Relaxed point defects in B7N7C2 (Cm)

Each is one defect in a periodic cell, named by the atoms that it adds and removes. Nearby atoms may have rearranged, and its site needn't be the most stable one. Unless it was free, the lattice is the bulk crystal's, which may come from another functional.

N in place of one B atom (B69C20N71, charge +2), relaxed in r2SCAN+rVV10:
160
Lattice="5.7629 0 6.5202 2.8814 12.4766 3.2601 -11.5445 0 6.5357" pbc="T T T"
B -0.028 0.033 0.031
B -3.633 1.23 3.246
C -2.113 1.231 3.225
C 0.712 1.246 3.226
N 2.117 1.256 3.243
C -1.419 2.446 3.225
C 0.001 2.457 3.22
N -2.122 3.678 3.235
B 0.745 3.775 3.245
N 2.18 3.773 3.242
B -1.417 4.963 3.248
N 0.019 5.009 3.244
N -4.368 -0.001 3.262
B 2.864 2.517 3.269
B 0.731 6.265 3.26
N 2.178 6.27 3.255
N -0.001 7.502 3.261
B 0.712 8.752 3.275
N 2.162 8.76 3.273
B 2.872 10.002 3.288
N 2.172 11.259 3.28
C -5.777 0.004 6.502
N 2.855 0.004 6.541
N -9.346 1.229 6.534
C -7.968 1.225 6.513
C -5.081 1.237 6.51
N 5.022 1.247 6.539
N -3.701 1.254 6.521
C -5.821 2.449 6.509
C -7.222 2.471 6.513
B -2.92 2.519 6.528
N -1.487 2.497 6.548
B 1.409 2.498 6.543
N 2.86 2.492 6.531
B 5.751 2.456 6.548
N -7.899 3.677 6.52
B -0.744 3.75 6.535
B 3.599 3.724 6.532
N 5.067 3.708 6.531
B -5.044 3.771 6.516
N -3.616 3.763 6.519
N 0.699 3.751 6.533
B -7.183 4.979 6.522
N -5.762 5.001 6.516
B -2.88 5.014 6.521
N -1.445 5.008 6.522
B 1.436 4.998 6.525
N 2.886 4.973 6.519
B 3.614 6.212 6.521
N 5.064 6.201 6.519
B -5.039 6.26 6.519
N -3.601 6.256 6.519
B -0.713 6.259 6.518
N 0.729 6.264 6.515
N -5.78 7.488 6.521
B -2.872 7.506 6.52
N -1.424 7.512 6.516
B 1.465 7.512 6.512
N 2.902 7.464 6.511
B -5.06 8.739 6.524
N -3.618 8.739 6.525
B 3.629 8.699 6.514
N 5.063 8.7 6.517
B -0.706 8.771 6.512
N 0.76 8.797 6.502
B -2.902 9.987 6.523
N -1.459 9.992 6.52
C 1.464 10.027 6.493
C 2.883 10.017 6.494
B 5.747 9.956 6.535
N -3.636 11.228 6.518
B -0.751 11.243 6.508
C 0.769 11.243 6.489
C 3.594 11.226 6.497
N 4.998 11.217 6.515
C 1.49 12.474 6.482
C 2.915 12.474 6.48
B 5.723 12.473 6.539
N -1.51 0.002 6.554
B 1.403 0.002 6.557
N -10.074 0.067 6.551
B -0.765 1.248 6.55
N 0.68 1.25 6.556
B 3.562 1.247 6.553
N -7.261 -0.001 9.832
N -2.919 0 9.796
B -6.527 1.249 9.831
B -2.192 1.247 9.788
N -0.755 1.248 9.782
N -5.083 1.251 9.833
N -7.239 2.502 9.813
B -4.355 2.503 9.81
N -2.912 2.497 9.807
B -0.02 2.488 9.781
N 1.423 2.483 9.777
B -2.177 3.74 9.787
N -0.735 3.737 9.786
B 2.176 3.704 9.768
B -6.508 3.759 9.807
N -5.067 3.758 9.805
B -8.646 5.026 9.795
N -7.207 5.022 9.79
B -4.337 5.01 9.792
N -2.895 4.989 9.788
B 0.011 4.971 9.777
N 1.459 4.963 9.773
B -2.155 6.222 9.78
N -0.715 6.221 9.779
B 2.172 6.217 9.777
N 3.612 6.211 9.774
B -6.485 6.275 9.794
N -5.045 6.277 9.788
B -8.647 7.521 9.804
N -7.193 7.535 9.796
B -4.306 7.515 9.783
N -2.875 7.477 9.777
B 0.014 7.462 9.78
N 1.447 7.469 9.781
B 4.317 7.479 9.788
B -2.14 8.701 9.773
N -0.716 8.711 9.776
B 2.146 8.731 9.797
N 3.589 8.731 9.797
B -6.481 8.789 9.798
N -5.014 8.808 9.782
N -7.225 10.029 9.807
C -4.302 10.011 9.772
C -2.901 10.02 9.765
B -0.031 9.962 9.786
N 1.402 9.983 9.808
B 4.301 9.987 9.807
N 5.752 9.997 9.796
C -5.006 11.244 9.771
C -2.195 11.239 9.766
N -0.805 11.228 9.778
B 2.12 11.232 9.811
N 3.565 11.232 9.817
B 6.469 11.244 9.814
B -6.5 11.252 9.798
C -4.324 12.463 9.766
B -0.063 12.475 9.787
N -2.166 6.202 13.045
B 0.69 11.227 13.048
B 2.843 12.474 13.04
N -4.295 2.416 13.063
B -3.577 3.699 13.055
N -4.31 4.925 13.055
B -5.763 4.956 13.064
B -3.603 6.202 13.056
B -5.763 7.45 13.062
N -4.325 7.448 13.057
B -1.456 7.474 13.05
B -3.627 8.716 13.072
N -2.186 8.719 13.062
N -4.357 9.971 13.082
B -1.473 9.975 13.067
N -0.032 9.98 13.051
B -3.644 11.224 13.092
N -2.201 11.226 13.088
B -1.478 12.475 13.075

N in place of one B atom (B69C20N71, charge +1, atomic moments summing to 0.7 μB), loosely relaxed in r2SCAN+rVV10:
160
Lattice="5.7629 0 6.5202 2.8814 12.4766 3.2601 -11.5445 0 6.5357" pbc="T T T"
B -0.012 0.028 0.021
B -3.632 1.231 3.247
C -2.112 1.228 3.228
C 0.713 1.248 3.233
C -1.42 2.442 3.229
C 0 2.456 3.227
N -2.122 3.676 3.237
B 0.746 3.772 3.248
N 2.18 3.77 3.248
B -1.422 4.962 3.249
N 0.014 5.005 3.245
N -4.366 -0.001 3.261
N 2.118 1.255 3.251
B 2.866 2.514 3.272
B 0.725 6.261 3.259
N 2.171 6.266 3.256
N -0.005 7.5 3.26
B 0.713 8.749 3.274
N 2.16 8.754 3.271
B 2.872 10 3.283
N 2.17 11.254 3.276
C -5.768 0.008 6.5
B -2.941 0.002 6.529
N 2.863 0.004 6.543
N -10.084 0.052 6.539
N -9.348 1.232 6.516
C -7.948 1.225 6.506
C -5.082 1.246 6.508
N 5.028 1.246 6.534
N -3.685 1.253 6.521
C -5.815 2.444 6.506
C -7.23 2.451 6.509
B -2.921 2.51 6.527
N -1.482 2.496 6.547
B 1.417 2.497 6.544
N 2.865 2.492 6.534
B 5.761 2.46 6.539
N -7.904 3.68 6.518
B -0.742 3.746 6.534
N 0.702 3.75 6.533
B 3.603 3.726 6.532
N 5.064 3.714 6.528
B -5.048 3.764 6.516
N -3.615 3.759 6.518
B -7.194 4.968 6.523
N -5.767 4.999 6.518
B -2.884 5.009 6.52
N -1.446 5.004 6.519
B 1.436 4.997 6.525
N 2.885 4.975 6.52
B 3.61 6.216 6.52
N 5.058 6.208 6.519
B -5.045 6.253 6.521
N -3.604 6.254 6.518
B -0.718 6.255 6.517
N 0.725 6.262 6.513
N -5.78 7.487 6.524
B -2.876 7.503 6.519
N -1.425 7.511 6.514
B 1.46 7.511 6.511
N 2.897 7.469 6.51
B -5.06 8.737 6.527
N -3.617 8.738 6.524
B 3.629 8.702 6.513
N 5.062 8.704 6.517
B -0.706 8.77 6.51
N 0.76 8.798 6.501
B -2.902 9.986 6.525
N -1.458 9.991 6.516
C 1.463 10.031 6.493
C 2.882 10.018 6.494
B 5.749 9.96 6.533
N -3.634 11.228 6.52
B -0.751 11.243 6.508
C 0.769 11.245 6.488
C 3.595 11.225 6.498
N 4.999 11.22 6.517
C 1.494 12.474 6.485
C 2.92 12.475 6.485
B 5.728 12.475 6.537
N -1.501 0.005 6.555
B 1.414 0.003 6.559
B -0.758 1.249 6.551
N 0.688 1.25 6.557
B 3.576 1.248 6.553
B -4.356 -0.001 9.822
N -2.916 0.001 9.801
B -0.038 -0.001 9.784
B -6.521 1.248 9.834
B -2.19 1.248 9.796
N -0.752 1.249 9.781
N -5.078 1.251 9.838
N -7.239 2.499 9.823
B -4.353 2.503 9.814
N -2.911 2.498 9.806
B -0.021 2.49 9.785
N 1.423 2.483 9.775
B -2.179 3.741 9.789
N -0.736 3.739 9.785
B 2.175 3.704 9.769
B -6.508 3.755 9.811
N -5.067 3.759 9.808
B -8.647 5.024 9.796
N -7.21 5.017 9.794
B -4.337 5.01 9.793
N -2.896 4.992 9.786
B 0.008 4.973 9.778
N 1.457 4.964 9.773
B -2.161 6.228 9.78
N -0.718 6.222 9.778
B 2.167 6.219 9.777
N 3.607 6.211 9.773
B -6.491 6.272 9.794
N -5.051 6.273 9.788
B -8.65 7.516 9.802
N -7.198 7.532 9.794
B -4.314 7.517 9.782
N -2.882 7.48 9.777
B 0.007 7.466 9.78
N 1.442 7.471 9.78
B 4.313 7.48 9.786
B -2.144 8.706 9.775
N -0.715 8.718 9.776
B 2.144 8.733 9.796
N 3.588 8.733 9.796
B -6.479 8.786 9.794
N -5.015 8.807 9.78
N -7.228 10.02 9.802
C -4.31 10.027 9.769
C -2.901 10.021 9.765
B -0.029 9.972 9.787
N 1.409 9.987 9.807
B 4.304 9.989 9.806
N 5.753 9.995 9.797
C -5.011 11.243 9.767
C -2.198 11.234 9.767
N -0.799 11.23 9.78
B 2.125 11.236 9.812
N 3.571 11.235 9.818
B 6.475 11.242 9.814
B -6.506 11.253 9.79
C -4.317 12.468 9.763
B -3.582 3.697 13.05
N -2.17 6.204 13.048
N -4.307 2.432 13.051
N -4.316 4.933 13.054
B -5.766 4.961 13.062
B -3.606 6.202 13.057
B -5.764 7.454 13.061
N -4.327 7.453 13.058
B -1.458 7.471 13.054
B -3.625 8.719 13.074
N -2.185 8.719 13.065
N -4.356 9.973 13.085
B -1.47 9.975 13.07
N -0.029 9.979 13.053
B -3.639 11.225 13.092
N -2.197 11.226 13.089
B 0.691 11.228 13.056
N -4.376 12.475 13.095

C in place of one B atom (B139C41N140, charge +1), loosely relaxed in r2SCAN+rVV10:
320
Lattice="5.7816 0 -13.0559 2.8908 12.4766 -6.5279 17.3074 0 -0.0155" pbc="T T T"
N 23.856 8.802 -16.355
C 23.867 11.246 -16.369
B 18.054 6.254 -16.332
N 19.499 6.258 -16.334
B 22.383 6.264 -16.333
N 23.825 6.273 -16.338
B 7.253 7.521 -16.33
N 8.689 7.475 -16.331
B 11.572 7.461 -16.323
N 13.008 7.464 -16.324
B 15.878 7.47 -16.322
N 17.319 7.489 -16.329
B 20.221 7.509 -16.33
N 21.672 7.516 -16.338
B 9.42 8.708 -16.333
N 10.852 8.71 -16.327
B 13.71 8.725 -16.305
N 15.149 8.72 -16.309
B 18.035 8.74 -16.321
N 19.479 8.741 -16.327
B 22.389 8.776 -16.343
C 7.254 10.034 -16.349
C 8.673 10.023 -16.348
B 11.54 9.964 -16.312
N 12.977 9.977 -16.291
B 15.862 9.977 -16.3
N 17.303 9.981 -16.318
B 20.193 9.991 -16.322
N 21.638 9.995 -16.34
C 9.387 11.228 -16.345
N 10.79 11.222 -16.324
B 13.694 11.227 -16.283
N 15.135 11.227 -16.284
B 18.022 11.23 -16.307
N 19.461 11.229 -16.33
B 22.346 11.247 -16.347
C 7.946 1.231 -13.053
C 9.376 1.228 -13.072
C 12.244 1.243 -13.069
N 22.349 1.247 -13.055
N 13.637 1.254 -13.052
C 10.107 2.45 -13.073
C 11.519 2.451 -13.072
N 20.185 2.492 -13.052
B 7.977 3.692 -13.055
N 9.424 3.669 -13.066
B 20.923 3.726 -13.055
N 22.381 3.714 -13.058
B 12.284 3.766 -13.064
N 13.715 3.763 -13.061
N 7.251 4.933 -13.054
B 10.136 4.965 -13.062
N 11.562 5.001 -13.067
B 14.445 5.012 -13.058
N 15.882 5.008 -13.059
B 18.76 5 -13.058
N 20.208 4.975 -13.066
B 7.96 6.201 -13.053
N 9.398 6.199 -13.059
B 20.939 6.214 -13.068
N 22.387 6.203 -13.07
B 12.283 6.256 -13.061
N 13.724 6.256 -13.064
B 16.61 6.26 -13.064
N 18.052 6.265 -13.069
N 7.238 7.45 -13.052
B 5.801 7.452 -13.052
B 10.106 7.472 -13.051
N 11.546 7.486 -13.059
B 14.449 7.508 -13.061
N 15.899 7.512 -13.069
B 18.789 7.514 -13.075
N 20.226 7.466 -13.077
B 12.264 8.74 -13.053
N 13.707 8.74 -13.059
B 20.956 8.701 -13.08
N 22.39 8.701 -13.076
B 16.619 8.772 -13.074
N 18.084 8.797 -13.084
N 11.532 9.979 -13.051
B 14.422 9.989 -13.055
N 15.868 9.992 -13.072
C 18.791 10.03 -13.094
C 20.21 10.018 -13.095
B 23.076 9.959 -13.065
N 13.691 11.227 -13.064
B 16.576 11.244 -13.077
C 18.096 11.243 -13.097
C 20.924 11.226 -13.094
N 22.326 11.217 -13.077
B 14.405 12.475 -13.058
N 15.841 12.475 -13.068
C 18.82 12.474 -13.102
C 20.245 12.475 -13.103
B 23.054 12.474 -13.064
B 14.381 0 -13.042
N 15.821 0.002 -13.017
B 18.731 0 -13.024
N 20.179 0.004 -13.044
B 23.065 0.021 -13.046
N 7.234 0.061 -13.045
B 16.563 1.247 -13.022
N 18.008 1.249 -13.023
B 20.895 1.246 -13.037
N 7.254 2.422 -13.049
B 5.772 2.466 -13.031
B 14.406 2.512 -13.045
N 15.843 2.496 -13.027
B 18.736 2.498 -13.037
B 16.581 3.748 -13.042
N 18.025 3.752 -13.045
B 5.799 4.956 -13.047
B 7.937 8.718 -13.038
N 9.377 8.718 -13.041
N 7.208 9.97 -13.027
B 10.091 9.977 -13.035
B 7.921 11.225 -13.023
N 9.363 11.225 -13.021
B 12.251 11.229 -13.042
N 7.186 12.475 -13.019
C 4.393 -0.001 -9.831
C 5.818 -0.001 -9.831
B 8.627 0 -9.775
B 12.967 0 -9.759
N 14.407 0 -9.785
B 17.284 0 -9.795
N 18.72 0 -9.808
C 6.496 1.246 -9.824
B 10.803 1.248 -9.754
N 12.243 1.25 -9.757
B 15.131 1.246 -9.779
N 16.571 1.248 -9.803
B 19.455 1.23 -9.82
C 20.976 1.23 -9.844
N 7.898 1.255 -9.797
C 4.363 2.442 -9.827
C 5.783 2.454 -9.828
B 8.65 2.512 -9.784
N 10.087 2.499 -9.765
B 12.972 2.499 -9.772
N 14.412 2.496 -9.791
B 17.302 2.486 -9.795
N 18.748 2.482 -9.814
B 15.145 3.737 -9.794
N 16.589 3.735 -9.8
B 19.499 3.7 -9.818
N 20.966 3.674 -9.834
B 6.528 3.769 -9.81
N 7.961 3.766 -9.806
B 10.82 3.752 -9.778
N 12.259 3.756 -9.781
B 4.362 4.957 -9.806
N 5.798 5.001 -9.807
B 8.682 5.016 -9.797
N 10.117 5.012 -9.798
B 12.987 5.007 -9.793
N 14.429 4.987 -9.802
B 17.331 4.968 -9.803
N 18.782 4.959 -9.812
B 15.164 6.223 -9.804
N 16.609 6.218 -9.807
B 19.493 6.212 -9.807
N 20.934 6.204 -9.812
B 6.511 6.254 -9.797
N 7.956 6.258 -9.801
B 10.841 6.265 -9.8
N 12.28 6.273 -9.805
B 4.333 7.47 -9.785
N 5.776 7.489 -9.793
B 8.678 7.509 -9.797
N 10.128 7.516 -9.805
B 13.016 7.521 -9.81
N 14.45 7.475 -9.812
B 17.333 7.461 -9.802
N 18.771 7.464 -9.802
B 6.491 8.74 -9.788
N 7.935 8.741 -9.794
B 15.181 8.709 -9.813
N 16.613 8.71 -9.807
B 19.47 8.725 -9.784
N 20.912 8.721 -9.787
B 10.846 8.776 -9.808
N 12.309 8.802 -9.818
N 5.758 9.981 -9.785
B 8.648 9.99 -9.792
N 10.092 9.995 -9.805
C 13.016 10.034 -9.826
C 14.434 10.023 -9.827
B 17.3 9.965 -9.794
N 18.739 9.978 -9.771
B 21.623 9.977 -9.782
B 6.477 11.229 -9.779
N 7.916 11.229 -9.801
B 10.801 11.246 -9.811
C 12.32 11.246 -9.828
C 15.147 11.23 -9.824
N 16.549 11.222 -9.806
B 19.453 11.229 -9.767
N 20.897 11.228 -9.765
N 10.066 0 -9.749
B 13.685 1.229 -6.55
C 15.206 1.23 -6.57
C 18.033 1.246 -6.567
C 15.901 2.442 -6.568
C 17.319 2.454 -6.569
N 15.195 3.676 -6.56
B 18.065 3.771 -6.555
N 19.498 3.771 -6.55
B 15.899 4.96 -6.551
N 17.336 5.007 -6.553
C 8.653 10.019 -6.55
C 7.241 12.47 -6.552
B 7.195 -0.001 -6.498
N 8.636 -0.001 -6.521
B 5.031 1.248 -6.496
N 6.473 1.25 -6.495
B 9.361 1.246 -6.515
N 10.801 1.247 -6.538
N 19.436 1.255 -6.549
N 4.317 2.501 -6.5
B 7.201 2.499 -6.51
N 8.642 2.496 -6.527
B 11.533 2.485 -6.529
N 12.978 2.482 -6.546
B 20.186 2.514 -6.538
B 9.375 3.736 -6.529
N 10.819 3.735 -6.535
B 13.73 3.701 -6.549
B 5.047 3.755 -6.512
N 6.488 3.757 -6.516
B 2.911 5.021 -6.527
N 4.348 5.02 -6.527
B 7.217 5.006 -6.526
N 8.659 4.988 -6.536
B 11.562 4.967 -6.537
N 13.012 4.962 -6.545
B 9.394 6.222 -6.536
N 10.838 6.218 -6.54
B 13.722 6.215 -6.539
N 15.163 6.209 -6.544
B 5.069 6.272 -6.528
N 6.509 6.274 -6.534
B 18.048 6.261 -6.542
N 19.495 6.267 -6.544
B 2.907 7.518 -6.521
N 4.359 7.531 -6.529
B 7.245 7.517 -6.538
N 8.678 7.476 -6.542
B 11.562 7.46 -6.534
N 12.998 7.468 -6.534
B 15.869 7.476 -6.531
N 17.313 7.498 -6.538
B 9.411 8.705 -6.541
N 10.84 8.711 -6.537
B 13.698 8.729 -6.516
N 15.141 8.728 -6.519
B 18.029 8.748 -6.527
B 5.075 8.787 -6.53
N 6.541 8.807 -6.542
N 19.477 8.757 -6.531
B 2.881 10.002 -6.507
N 4.326 10.02 -6.522
C 7.244 10.027 -6.549
B 11.522 9.967 -6.522
N 12.959 9.981 -6.502
B 15.854 9.984 -6.51
N 17.302 9.992 -6.523
C 6.543 11.248 -6.549
C 9.359 11.233 -6.545
N 10.757 11.226 -6.529
B 13.673 11.232 -6.496
N 15.118 11.23 -6.495
B 18.02 11.241 -6.509
B 5.044 11.254 -6.529
N 19.475 11.252 -6.527
N 2.862 0 -3.254
B 5.739 -0.001 -3.265
N 7.173 0 -3.272
C 10.152 -0.001 -3.305
C 11.576 0 -3.305
B 14.385 0 -3.266
B 3.586 1.246 -3.256
N 5.024 1.248 -3.27
B 7.91 1.23 -3.283
C 9.429 1.23 -3.301
C 12.256 1.246 -3.297
N 13.658 1.255 -3.278
C 10.124 2.442 -3.3
N 2.868 2.496 -3.253
B 5.758 2.487 -3.263
N 7.201 2.482 -3.277
C 11.542 2.453 -3.3
B 14.408 2.512 -3.268
B 18.732 2.5 -3.258
B 3.6 3.738 -3.262
N 5.044 3.735 -3.268
B 7.955 3.7 -3.282
N 9.419 3.675 -3.292
B 12.289 3.768 -3.287
N 13.722 3.766 -3.281
B 16.579 3.752 -3.257
N 18.021 3.756 -3.258
B 1.442 5.008 -3.257
N 2.884 4.988 -3.266
B 5.787 4.968 -3.271
N 7.237 4.96 -3.278
B 10.124 4.956 -3.284
N 11.559 5.001 -3.286
B 14.441 5.015 -3.275
N 15.879 5.012 -3.274
B 3.62 6.224 -3.269
N 5.065 6.218 -3.272
B 7.949 6.212 -3.273
N 9.388 6.204 -3.278
N 15.826 0 -3.234
B 18.727 0 -3.249
B 16.561 1.248 -3.239
N 18.005 1.25 -3.234
N 15.848 2.499 -3.243
C 5.777 0.002 -0.022

N in place of one C atom (B140C39N141, charge +1), relaxed in r2SCAN+rVV10:
320
Lattice="5.7816 0 -13.0559 2.8908 12.4766 -6.5279 17.3074 0 -0.0155" pbc="T T T"
B 17.283 12.473 -19.568
N 23.855 8.803 -16.353
C 23.866 11.246 -16.365
B 18.055 6.254 -16.333
N 19.499 6.259 -16.335
B 22.383 6.265 -16.333
N 23.824 6.273 -16.337
B 7.252 7.521 -16.328
N 8.688 7.475 -16.33
B 11.571 7.462 -16.323
N 13.008 7.464 -16.325
B 15.878 7.47 -16.322
N 17.319 7.49 -16.33
B 20.221 7.509 -16.33
N 21.672 7.517 -16.337
B 9.418 8.709 -16.332
N 10.851 8.71 -16.328
B 13.709 8.725 -16.306
N 15.149 8.721 -16.312
B 18.036 8.74 -16.321
N 19.479 8.742 -16.327
B 22.389 8.777 -16.341
C 7.254 10.034 -16.346
C 8.673 10.024 -16.347
B 11.54 9.964 -16.312
N 12.978 9.978 -16.296
B 15.863 9.977 -16.3
N 17.303 9.981 -16.319
B 20.193 9.991 -16.321
N 21.638 9.995 -16.339
C 9.386 11.23 -16.345
N 10.789 11.221 -16.328
B 13.694 11.228 -16.286
N 15.135 11.227 -16.289
B 18.023 11.23 -16.306
N 19.462 11.229 -16.33
B 22.345 11.247 -16.344
B 23.062 0.006 -13.051
B 7.936 1.231 -13.053
N 9.434 1.237 -13.069
C 12.266 1.242 -13.064
N 22.351 1.248 -13.061
C 10.131 2.437 -13.068
C 11.534 2.444 -13.07
N 20.186 2.495 -13.054
N 9.429 3.641 -13.064
B 7.957 3.699 -13.053
B 20.918 3.734 -13.057
N 22.369 3.729 -13.06
B 12.29 3.768 -13.062
N 13.719 3.763 -13.06
N 7.251 4.952 -13.054
B 10.138 4.952 -13.061
N 11.564 4.996 -13.066
B 14.448 5.015 -13.058
N 15.883 5.01 -13.06
B 18.758 5.004 -13.059
N 20.203 4.984 -13.067
B 7.958 6.21 -13.053
N 9.399 6.19 -13.059
B 20.936 6.22 -13.069
N 22.383 6.214 -13.071
B 12.283 6.255 -13.061
N 13.724 6.255 -13.065
B 16.61 6.262 -13.065
N 18.051 6.269 -13.07
B 5.799 7.459 -13.053
N 7.238 7.459 -13.052
B 10.106 7.465 -13.051
N 11.546 7.485 -13.06
B 14.45 7.508 -13.063
N 15.899 7.514 -13.071
B 18.787 7.518 -13.076
N 20.223 7.472 -13.079
B 12.264 8.739 -13.055
N 13.707 8.739 -13.062
B 20.954 8.706 -13.081
N 22.387 8.708 -13.076
B 16.618 8.775 -13.075
N 18.083 8.801 -13.086
N 11.533 9.978 -13.054
B 14.422 9.989 -13.057
N 15.866 9.994 -13.074
C 18.79 10.033 -13.095
C 20.209 10.022 -13.096
B 23.077 9.963 -13.066
N 13.691 11.228 -13.068
B 16.575 11.246 -13.08
C 18.095 11.245 -13.098
C 20.923 11.23 -13.094
N 22.325 11.22 -13.077
N 7.209 0.012 -13.044
N 15.827 0.002 -13.016
B 18.736 0.001 -13.027
N 20.18 0.002 -13.049
B 16.57 1.248 -13.022
B 20.903 1.247 -13.041
N 13.649 1.255 -13.048
N 18.012 1.25 -13.024
B 5.771 2.481 -13.035
N 7.234 2.47 -13.05
B 14.416 2.517 -13.043
N 15.849 2.498 -13.026
B 18.741 2.499 -13.039
B 16.587 3.751 -13.042
N 18.027 3.754 -13.046
B 5.795 4.965 -13.049
B 7.938 8.723 -13.039
N 9.379 8.715 -13.041
N 7.208 9.975 -13.027
B 10.091 9.975 -13.037
B 7.923 11.228 -13.024
N 9.365 11.225 -13.022
B 12.252 11.229 -13.045
C 4.39 0 -9.827
C 5.816 0 -9.829
B 8.625 -0.001 -9.784
N 10.066 0.001 -9.766
B 12.968 -0.001 -9.76
N 14.408 0.001 -9.787
B 17.284 0 -9.794
N 18.72 0.001 -9.806
C 6.494 1.246 -9.823
B 10.804 1.248 -9.76
B 15.133 1.247 -9.777
N 16.571 1.248 -9.802
B 19.455 1.23 -9.816
C 20.976 1.231 -9.839
N 7.899 1.256 -9.812
N 12.245 1.25 -9.765
C 4.362 2.443 -9.821
C 5.782 2.453 -9.825
B 8.648 2.513 -9.791
N 10.087 2.499 -9.784
B 12.973 2.501 -9.774
N 14.413 2.496 -9.793
B 17.303 2.487 -9.793
N 18.748 2.482 -9.811
B 15.146 3.738 -9.793
N 16.589 3.736 -9.8
B 19.499 3.701 -9.815
N 20.965 3.675 -9.828
B 6.527 3.768 -9.807
N 7.961 3.767 -9.807
B 10.819 3.753 -9.784
N 12.259 3.756 -9.788
B 4.362 4.957 -9.802
N 5.798 5.002 -9.806
B 8.68 5.017 -9.796
N 10.117 5.013 -9.803
B 12.988 5.008 -9.795
N 14.429 4.988 -9.803
B 17.331 4.969 -9.803
N 18.782 4.961 -9.811
B 15.165 6.224 -9.804
N 16.609 6.219 -9.807
B 19.493 6.213 -9.806
N 20.934 6.204 -9.811
B 6.51 6.255 -9.796
N 7.955 6.259 -9.8
B 10.84 6.266 -9.801
N 12.279 6.273 -9.807
B 4.332 7.47 -9.785
N 5.775 7.49 -9.792
B 8.678 7.509 -9.797
N 10.128 7.517 -9.805
B 13.016 7.521 -9.811
N 14.45 7.475 -9.813
B 17.333 7.462 -9.803
N 18.77 7.465 -9.802
B 6.49 8.74 -9.789
N 7.935 8.742 -9.793
B 15.181 8.709 -9.814
N 16.613 8.711 -9.809
B 19.47 8.726 -9.786
N 20.912 8.721 -9.787
B 10.846 8.777 -9.809
N 12.31 8.802 -9.819
N 5.759 9.982 -9.783
B 8.649 9.99 -9.794
N 10.093 9.995 -9.804
C 13.017 10.035 -9.827
C 14.434 10.024 -9.828
B 17.301 9.965 -9.796
N 18.739 9.978 -9.772
B 21.622 9.978 -9.785
B 6.477 11.229 -9.782
N 7.916 11.23 -9.799
B 10.802 11.247 -9.811
C 12.321 11.246 -9.828
C 15.148 11.231 -9.825
N 16.549 11.222 -9.807
B 19.453 11.229 -9.77
N 20.896 11.228 -9.767
C 15.927 0 -6.575
C 17.352 0 -6.575
B 13.684 1.23 -6.553
C 15.205 1.231 -6.572
C 18.033 1.247 -6.567
C 15.9 2.443 -6.569
C 17.318 2.454 -6.57
B 13.729 3.702 -6.551
N 15.193 3.676 -6.561
B 18.065 3.77 -6.556
N 19.498 3.769 -6.55
B 15.898 4.958 -6.552
N 17.334 5.004 -6.553
N 4.296 0 -6.49
B 7.197 -0.001 -6.499
N 8.638 0 -6.525
B 11.514 0 -6.533
N 12.949 0 -6.543
B 20.163 0 -6.537
B 5.033 1.248 -6.496
B 9.361 1.247 -6.519
N 10.801 1.248 -6.543
N 6.475 1.25 -6.494
N 19.435 1.256 -6.549
N 4.318 2.501 -6.499
B 7.201 2.501 -6.511
N 8.643 2.498 -6.531
B 11.532 2.487 -6.533
N 12.977 2.483 -6.549
B 20.186 2.513 -6.539
B 9.374 3.738 -6.532
N 10.818 3.737 -6.539
B 5.049 3.754 -6.512
N 6.489 3.76 -6.516
B 2.91 5.018 -6.527
N 4.348 5.017 -6.526
B 7.216 5.011 -6.527
N 8.658 4.991 -6.538
B 11.56 4.97 -6.54
N 13.01 4.962 -6.547
B 9.393 6.225 -6.538
N 10.836 6.222 -6.542
B 13.721 6.215 -6.541
N 15.161 6.207 -6.545
B 5.069 6.268 -6.528
N 6.51 6.281 -6.534
B 18.045 6.257 -6.543
N 19.492 6.262 -6.544
B 2.905 7.512 -6.523
N 4.358 7.524 -6.53
B 7.245 7.526 -6.537
N 8.677 7.481 -6.542
B 11.562 7.463 -6.535
N 12.997 7.468 -6.536
B 15.866 7.473 -6.533
N 17.31 7.493 -6.54
B 9.409 8.708 -6.541
N 10.838 8.714 -6.538
B 13.697 8.728 -6.517
N 15.138 8.725 -6.52
B 18.025 8.743 -6.53
N 19.472 8.746 -6.534
B 5.072 8.781 -6.53
N 6.54 8.819 -6.542
N 4.324 10.003 -6.525
C 7.247 10.042 -6.547
C 8.657 10.029 -6.55
B 11.526 9.966 -6.522
N 12.961 9.982 -6.502
B 15.852 9.981 -6.512
N 17.296 9.986 -6.527
B 20.182 9.994 -6.525
B 5.027 11.247 -6.527
C 9.366 11.235 -6.544
N 10.763 11.227 -6.528
B 13.679 11.231 -6.496
N 15.121 11.23 -6.497
B 18.014 11.234 -6.514
N 19.461 11.237 -6.534
C 6.544 11.269 -6.547
N 2.862 0.001 -3.251
B 5.74 -0.001 -3.266
N 7.174 0.001 -3.268
C 10.153 0 -3.305
C 11.577 0 -3.306
B 14.386 0 -3.267
B 3.585 1.247 -3.26
N 5.025 1.248 -3.261
B 7.911 1.23 -3.284
C 9.43 1.231 -3.3
C 12.257 1.246 -3.297
N 13.658 1.256 -3.278
C 10.126 2.443 -3.3
N 2.868 2.496 -3.25
B 5.758 2.488 -3.265
N 7.202 2.482 -3.274
C 11.543 2.454 -3.301
B 14.409 2.512 -3.269
B 18.73 2.5 -3.258
B 3.599 3.738 -3.264
N 5.044 3.736 -3.265
B 7.956 3.701 -3.282
N 9.419 3.675 -3.292
B 12.29 3.769 -3.288
N 13.722 3.767 -3.282
B 16.578 3.752 -3.259
N 18.021 3.756 -3.258
N 2.884 4.988 -3.263
B 5.787 4.969 -3.271
N 7.237 4.96 -3.277
B 10.125 4.957 -3.285
N 11.559 5.002 -3.287
B 14.442 5.016 -3.275
N 15.879 5.013 -3.273
B 18.748 5.008 -3.273
B 3.619 6.224 -3.269
N 5.064 6.219 -3.271
B 7.95 6.213 -3.273
N 9.389 6.205 -3.279
N 15.827 0.001 -3.235
B 18.726 0 -3.25
B 16.561 1.248 -3.243
N 18.005 1.25 -3.239
N 15.848 2.5 -3.244
C 4.367 0.007 -0.02
C 5.788 0.009 -0.02
